Relaxed structures from a DFT study of an adlayer of PhEt on Ru(0001)

They can include metastable forms and reference structures, such as a clean host or a free molecule. Learned potentials proposed many of the starting structures, and made any amorphous part.

A slab (C40H50Ru100), relaxed in rev-vdW-DF2 with the first 50 atoms held:
190
Lattice="13.5531 0 0 -6.7765 11.7373 0 0 0 25" pbc="T T F"
Ru 0 1.565 6
Ru 2.711 1.565 6
Ru 5.421 1.565 6
Ru 8.132 1.565 6
Ru 10.842 1.565 6
Ru -1.355 3.912 6
Ru 1.355 3.912 6
Ru 4.066 3.912 6
Ru 6.777 3.912 6
Ru 9.487 3.912 6
Ru -2.711 6.26 6
Ru 0 6.26 6
Ru 2.711 6.26 6
Ru 5.421 6.26 6
Ru 8.132 6.26 6
Ru -4.066 8.607 6
Ru -1.355 8.607 6
Ru 1.355 8.607 6
Ru 4.066 8.607 6
Ru 6.776 8.607 6
Ru -5.421 10.955 6
Ru -2.711 10.955 6
Ru 0 10.955 6
Ru 2.711 10.955 6
Ru 5.421 10.955 6
Ru 1.355 0.782 8.138
Ru 4.066 0.782 8.138
Ru 6.777 0.782 8.138
Ru 9.487 0.782 8.138
Ru 12.198 0.782 8.138
Ru 0 3.13 8.138
Ru 2.711 3.13 8.138
Ru 5.421 3.13 8.138
Ru 8.132 3.13 8.138
Ru 10.843 3.13 8.138
Ru -1.355 5.477 8.138
Ru 1.355 5.477 8.138
Ru 4.066 5.477 8.138
Ru 6.777 5.477 8.138
Ru 9.487 5.477 8.138
Ru -2.711 7.825 8.138
Ru 0 7.825 8.138
Ru 2.711 7.825 8.138
Ru 5.421 7.825 8.138
Ru 8.132 7.825 8.138
Ru -4.066 10.172 8.138
Ru -1.355 10.172 8.138
Ru 1.355 10.172 8.138
Ru 4.066 10.172 8.138
Ru 6.777 10.172 8.138
Ru 0.004 1.56 10.272
Ru 2.699 1.561 10.277
Ru 5.428 1.559 10.265
Ru 8.129 1.56 10.263
Ru 10.845 1.581 10.279
Ru -1.358 3.907 10.262
Ru 1.357 3.928 10.279
Ru 4.07 3.908 10.272
Ru 6.765 3.909 10.277
Ru 9.494 3.906 10.266
Ru -2.722 6.256 10.277
Ru 0.007 6.254 10.265
Ru 2.708 6.255 10.262
Ru 5.423 6.276 10.279
Ru 8.136 6.256 10.272
Ru -4.064 8.623 10.279
Ru -1.351 8.603 10.272
Ru 1.344 8.604 10.277
Ru 4.073 8.601 10.265
Ru 6.774 8.602 10.263
Ru -5.414 10.948 10.266
Ru -2.713 10.95 10.262
Ru 0.002 10.971 10.279
Ru 2.715 10.951 10.272
Ru 5.41 10.951 10.277
Ru 9.502 0.729 12.307
Ru 4.048 0.783 12.321
Ru 12.167 0.789 12.309
Ru 0.015 3.075 12.306
Ru 2.679 3.136 12.309
Ru 8.112 3.13 12.322
Ru 4.08 5.423 12.306
Ru -1.373 5.477 12.322
Ru 6.745 5.484 12.309
Ru -2.741 7.83 12.309
Ru 2.692 7.825 12.322
Ru 8.147 7.771 12.307
Ru -1.341 10.118 12.306
Ru 1.324 10.178 12.309
Ru 6.757 10.172 12.322
Ru 1.356 0.8 12.399
Ru 6.792 0.758 12.443
Ru 5.422 3.149 12.398
Ru 10.859 3.105 12.443
Ru 1.371 5.452 12.443
Ru 9.488 5.495 12.399
Ru 0.001 7.843 12.398
Ru 5.437 7.8 12.443
Ru -4.049 10.147 12.443
Ru 4.067 10.191 12.398
H 4.14 0.864 14.194
C 5.21 1.306 14.221
H 8.192 3.22 14.194
C 9.263 3.658 14.22
H -1.284 5.56 14.194
C -0.214 6 14.221
H 2.779 7.911 14.194
C 3.849 8.351 14.221
H 6.837 10.262 14.195
C -5.645 10.699 14.221
C 6.222 0.351 14.604
H 10.011 1.632 14.58
C 10.274 2.699 14.597
H 0.539 3.976 14.583
C 0.798 5.044 14.602
H 4.601 6.327 14.581
C 4.861 7.395 14.602
H -4.897 8.673 14.58
C -4.634 9.74 14.597
H -0.813 11.02 14.583
H 0.315 0.93 14.716
H 4.385 3.273 14.71
H 8.445 5.625 14.716
H -1.036 7.967 14.712
H 3.027 10.318 14.712
C 1.207 0.296 14.773
C 5.278 2.641 14.773
C 9.337 4.992 14.773
C -0.143 7.335 14.773
C 3.919 9.686 14.774
C 7.285 0.779 15.437
C 11.344 3.125 15.421
C 1.864 5.471 15.431
C 5.925 7.822 15.433
C -3.562 10.165 15.419
H 11.553 0.392 15.505
H 2.098 2.738 15.496
H 6.137 5.086 15.502
H -3.342 7.433 15.502
H 0.733 9.78 15.498
H 8.057 0.06 15.714
C 2.227 0.638 15.685
H 12.117 2.404 15.692
C 6.292 2.987 15.689
H 2.637 4.753 15.705
C 10.356 5.334 15.685
H 6.698 7.102 15.708
C 0.873 7.681 15.687
H -2.789 9.445 15.689
C 4.934 10.031 15.688
C 7.296 2.056 15.993
C -2.193 4.401 15.981
C 1.877 6.748 15.988
C 5.938 9.099 15.991
C -3.545 11.442 15.979
C 2.242 2.002 16.309
C 6.299 4.352 16.313
C -3.185 6.698 16.312
C 0.883 9.045 16.311
C 4.942 11.395 16.314
H 3.239 2.191 16.74
H 8.103 2.342 16.674
H 7.297 4.552 16.733
H -1.382 4.684 16.658
H -2.186 6.892 16.734
H 2.686 7.034 16.667
H 1.879 9.239 16.739
H 6.746 9.384 16.671
H 5.942 11.595 16.73
H -2.733 11.725 16.655
H 0.164 2.043 16.997
H 4.228 4.367 17.025
H 8.296 6.722 17.019
H -1.194 9.076 17.004
H 2.874 11.407 17.033
C 1.176 2.216 17.39
C 5.242 4.552 17.407
C 9.31 6.901 17.404
C -0.182 9.253 17.395
C 3.889 11.592 17.412
H 10.697 0.885 17.8
H 1.215 3.245 17.778
H 5.273 5.582 17.794
H -4.208 7.93 17.793
H -0.147 10.284 17.782
H 1.328 1.524 18.233
H 5.413 3.862 18.247
H 9.476 6.209 18.243
H -0.024 8.563 18.237
H 4.064 10.901 18.25

A slab (C40H50Ru100), relaxed in rev-vdW-DF2 with the first 50 atoms held:
190
Lattice="13.5531 0 0 -6.7765 11.7373 0 0 0 25" pbc="T T F"
Ru 0 1.565 6
Ru 2.711 1.565 6
Ru 5.421 1.565 6
Ru 8.132 1.565 6
Ru 10.842 1.565 6
Ru -1.355 3.912 6
Ru 1.355 3.912 6
Ru 4.066 3.912 6
Ru 6.777 3.912 6
Ru 9.487 3.912 6
Ru -2.711 6.26 6
Ru 0 6.26 6
Ru 2.711 6.26 6
Ru 5.421 6.26 6
Ru 8.132 6.26 6
Ru -4.066 8.607 6
Ru -1.355 8.607 6
Ru 1.355 8.607 6
Ru 4.066 8.607 6
Ru 6.776 8.607 6
Ru -5.421 10.955 6
Ru -2.711 10.955 6
Ru 0 10.955 6
Ru 2.711 10.955 6
Ru 5.421 10.955 6
Ru 1.355 0.782 8.138
Ru 4.066 0.782 8.138
Ru 6.777 0.782 8.138
Ru 9.487 0.782 8.138
Ru 12.198 0.782 8.138
Ru 0 3.13 8.138
Ru 2.711 3.13 8.138
Ru 5.421 3.13 8.138
Ru 8.132 3.13 8.138
Ru 10.843 3.13 8.138
Ru -1.355 5.477 8.138
Ru 1.355 5.477 8.138
Ru 4.066 5.477 8.138
Ru 6.777 5.477 8.138
Ru 9.487 5.477 8.138
Ru -2.711 7.825 8.138
Ru 0 7.825 8.138
Ru 2.711 7.825 8.138
Ru 5.421 7.825 8.138
Ru 8.132 7.825 8.138
Ru -4.066 10.172 8.138
Ru -1.355 10.172 8.138
Ru 1.355 10.172 8.138
Ru 4.066 10.172 8.138
Ru 6.777 10.172 8.138
Ru -0.011 1.567 10.278
Ru 2.713 1.563 10.26
Ru 5.418 1.558 10.271
Ru 8.136 1.579 10.28
Ru 10.844 1.559 10.273
Ru -1.356 3.929 10.282
Ru 1.363 3.913 10.284
Ru 4.059 3.906 10.277
Ru 6.785 3.904 10.265
Ru 9.484 3.908 10.265
Ru -2.708 6.255 10.258
Ru -0.002 6.253 10.268
Ru 2.714 6.273 10.275
Ru 5.423 6.253 10.268
Ru 8.121 6.256 10.279
Ru -4.067 8.606 10.266
Ru -1.368 8.607 10.269
Ru 1.364 8.596 10.275
Ru 4.064 8.607 10.252
Ru 6.78 8.622 10.279
Ru 0.011 10.949 10.269
Ru 2.692 10.943 10.285
Ru -5.425 10.952 10.26
Ru -2.712 10.971 10.277
Ru 5.425 10.951 10.262
Ru 6.793 0.724 12.308
Ru 1.341 0.785 12.321
Ru 9.459 0.783 12.313
Ru -0.034 3.145 12.311
Ru 5.412 3.123 12.326
Ru 10.85 3.071 12.306
Ru 1.379 5.447 12.319
Ru 4.047 5.474 12.306
Ru 9.479 5.481 12.325
Ru -0.052 7.835 12.306
Ru 5.436 7.772 12.299
Ru 8.106 7.83 12.309
Ru -4.058 10.122 12.302
Ru -1.396 10.193 12.301
Ru 4.057 10.174 12.312
Ru 4.083 0.762 12.429
Ru 12.204 0.809 12.392
Ru 2.714 3.153 12.403
Ru -1.342 5.463 12.445
Ru 6.782 5.498 12.391
Ru -2.718 7.853 12.382
Ru 6.793 10.152 12.435
Ru 8.146 3.102 12.453
Ru 2.778 7.785 12.491
Ru 1.34 10.15 12.45
H 1.443 0.847 14.182
C 2.49 1.348 14.207
H 5.531 3.122 14.197
C 6.591 3.589 14.224
H 9.635 5.519 14.192
C -2.86 5.991 14.229
H 4.22 10.275 14.189
C 5.287 10.705 14.212
H -0.287 8.259 14.272
C 0.807 8.532 14.251
C 1.757 7.442 14.384
H 1.352 6.424 14.522
C 3.537 0.452 14.645
H 7.395 1.583 14.61
C 7.619 2.659 14.625
H -2.061 3.988 14.597
H 6.048 8.682 14.584
C 6.298 9.752 14.608
H -3.433 11.111 14.6
H 11.234 0.935 14.697
H 1.551 3.272 14.674
C -1.839 5.062 14.658
H 5.716 5.535 14.686
H -3.728 7.955 14.67
C 12.126 0.302 14.77
C 2.475 2.688 14.754
C 6.629 4.934 14.756
C -2.838 7.327 14.792
C 1.119 9.838 14.766
C 3.056 7.767 14.898
H 0.291 10.54 14.898
H 3.753 6.953 15.094
H 7.687 7.41 15.392
C 4.528 0.927 15.534
C 8.669 3.123 15.455
C 7.347 10.178 15.461
H 9.216 0.363 15.646
H -0.661 2.745 15.575
C -0.856 5.493 15.584
C 3.21 8.978 15.643
H -2.187 9.79 15.601
C 2.275 9.991 15.6
C 13.12 0.645 15.704
C 3.441 3.099 15.69
H 2.777 5.119 15.652
C 7.634 5.319 15.665
H -5.435 9.461 15.746
H 9.453 2.425 15.751
C -1.883 7.693 15.755
H 5.306 0.237 15.867
H -0.097 4.782 15.919
C 8.655 4.412 15.986
C -6.206 11.452 16.021
C 4.476 2.219 16.052
C -0.89 6.768 16.132
C 7.631 6.703 16.244
C 3.321 4.45 16.336
H 4.103 9.101 16.263
C -0.463 1.994 16.36
C -1.932 9.057 16.387
C 2.453 11.266 16.374
H 4.329 4.875 16.475
H 5.474 6.959 16.518
H 1.364 0 16.718
H 9.455 4.724 16.664
H 0.533 2.215 16.774
H 5.239 2.55 16.763
H 8.548 6.846 16.838
H -0.927 9.319 16.756
H 3.451 11.271 16.84
H -0.135 7.066 16.865
H 0.375 11.556 17.003
H 11.03 1.906 17.095
C 6.404 7.036 17.1
H -3.955 8.925 17.215
C 1.383 11.518 17.442
C 12.04 2.124 17.471
H 6.467 8.063 17.489
C -2.935 9.171 17.543
H 1.579 4.042 17.598
C 2.608 4.418 17.697
H -1.52 3.144 17.885
H -2.947 10.194 17.949
H 8.334 0.741 17.952
H 6.324 6.347 17.955
H 2.561 5.429 18.13
H 1.389 10.719 18.199
H 12.248 1.419 18.291
H 3.137 3.764 18.406
H -2.673 8.48 18.359
